Relaxed crystal structures

KZr3C2S2 (R-3m), relaxed in r2SCAN:
{"group": "R-3m", "cell": {"a": 3.475, "c": 39.223}, "sites": [["Zr", "3a", 0, 0, 0], ["K", "3b", 0, 0, 0.5], ["Zr", "6c", 0, 0, 0.2674], ["S", "6c", 0, 0, 0.1082], ["C", "6c", 0, 0, 0.3684]]}

Zr3TlC2S2 (R-3m), relaxed in r2SCAN:
{"group": "R-3m", "cell": {"a": 3.448, "c": 40.798}, "sites": [["Zr", "3a", 0, 0, 0], ["Tl", "3b", 0, 0, 0.5], ["Zr", "6c", 0, 0, 0.2693], ["S", "6c", 0, 0, 0.1045], ["C", "6c", 0, 0, 0.367]]}

Sc2ZrTlP2S2 (R-3m), relaxed in r2SCAN:
{"group": "R-3m", "cell": {"a": 3.751, "c": 41.036}, "sites": [["Zr", "3a", 0, 0, 0], ["Tl", "3b", 0, 0, 0.5], ["Sc", "6c", 0, 0, 0.2581], ["S", "6c", 0, 0, 0.1098], ["P", "6c", 0, 0, 0.371]]}

Sc2ZrTlP2Se2 (R-3m), relaxed in r2SCAN:
{"group": "R-3m", "cell": {"a": 3.809, "c": 41.941}, "sites": [["Zr", "3a", 0, 0, 0], ["Tl", "3b", 0, 0, 0.5], ["Sc", "6c", 0, 0, 0.2609], ["Se", "6c", 0, 0, 0.1095], ["P", "6c", 0, 0, 0.3698]]}

Zr3TlP2S2 (R-3m), relaxed in r2SCAN:
{"group": "R-3m", "cell": {"a": 3.713, "c": 42.862}, "sites": [["Zr", "3a", 0, 0, 0], ["Tl", "3b", 0, 0, 0.5], ["Zr", "6c", 0, 0, 0.2628], ["S", "6c", 0, 0, 0.106], ["P", "6c", 0, 0, 0.369]]}

KZr3P2S2 (R-3m), relaxed in r2SCAN:
{"group": "R-3m", "cell": {"a": 3.762, "c": 40.319}, "sites": [["Zr", "3a", 0, 0, 0], ["K", "3b", 0, 0, 0.5], ["Zr", "6c", 0, 0, 0.2597], ["S", "6c", 0, 0, 0.1116], ["P", "6c", 0, 0, 0.3708]]}

ScZr2TlC2S2 (R-3m), relaxed in r2SCAN:
{"group": "R-3m", "cell": {"a": 3.471, "c": 39.926}, "sites": [["Sc", "3a", 0, 0, 0], ["Tl", "3b", 0, 0, 0.5], ["Zr", "6c", 0, 0, 0.2687], ["S", "6c", 0, 0, 0.1066], ["C", "6c", 0, 0, 0.3688]]}

ScZr2TlC2S2 (R3m), relaxed in r2SCAN:
{"group": "R3m", "cell": {"a": 3.474, "c": 39.737}, "sites": [["Zr", "3a", 0, 0, 0], ["Tl", "3a", 0, 0, 0.5056], ["Sc", "3a", 0, 0, 0.2684], ["Zr", "3a", 0, 0, 0.7338], ["S", "3a", 0, 0, 0.1085], ["S", "3a", 0, 0, 0.896], ["C", "3a", 0, 0, 0.3703], ["C", "3a", 0, 0, 0.6363]]}

Sc2ZrInP2S2 (R-3m), relaxed in r2SCAN:
{"group": "R-3m", "cell": {"a": 3.735, "c": 40.827}, "sites": [["Zr", "3a", 0, 0, 0], ["In", "3b", 0, 0, 0.5], ["Sc", "6c", 0, 0, 0.2576], ["S", "6c", 0, 0, 0.1109], ["P", "6c", 0, 0, 0.3713]]}

LiTlZr2S4 (R-3m), relaxed in r2SCAN:
{"group": "R-3m", "cell": {"a": 3.614, "c": 44.516}, "sites": [["Li", "3a", 0, 0, 0], ["Tl", "3b", 0, 0, 0.5], ["Zr", "6c", 0, 0, 0.2628], ["S", "6c", 0, 0, 0.1044], ["S", "6c", 0, 0, 0.3685]]}

Sc2ZrTlP2S2 (P63/mmc), relaxed in r2SCAN:
{"group": "P6_3/mmc", "cell": {"a": 3.747, "c": 27.385}, "sites": [["Zr", "2a", 0, 0, 0], ["P", "4f", "1/3", "2/3", 0.0565], ["Sc", "4f", "2/3", "1/3", 0.1129], ["S", "4e", 0, 0, 0.1647], ["Tl", "2c", "1/3", "2/3", 0.25]]}

Sc2ZrTlP2S2 (R-3m), relaxed in r2SCAN:
{"group": "R-3m", "cell": {"a": 3.755, "c": 81.906}, "sites": [["Sc", "3a", 0, 0, 0], ["Sc", "3b", 0, 0, 0.5], ["P", "6c", 0, 0, 0.3148], ["Zr", "6c", 0, 0, 0.3706], ["P", "6c", 0, 0, 0.0562], ["Sc", "6c", 0, 0, 0.2583], ["S", "6c", 0, 0, 0.4257], ["Tl", "6c", 0, 0, 0.1208], ["S", "6c", 0, 0, 0.184]]}
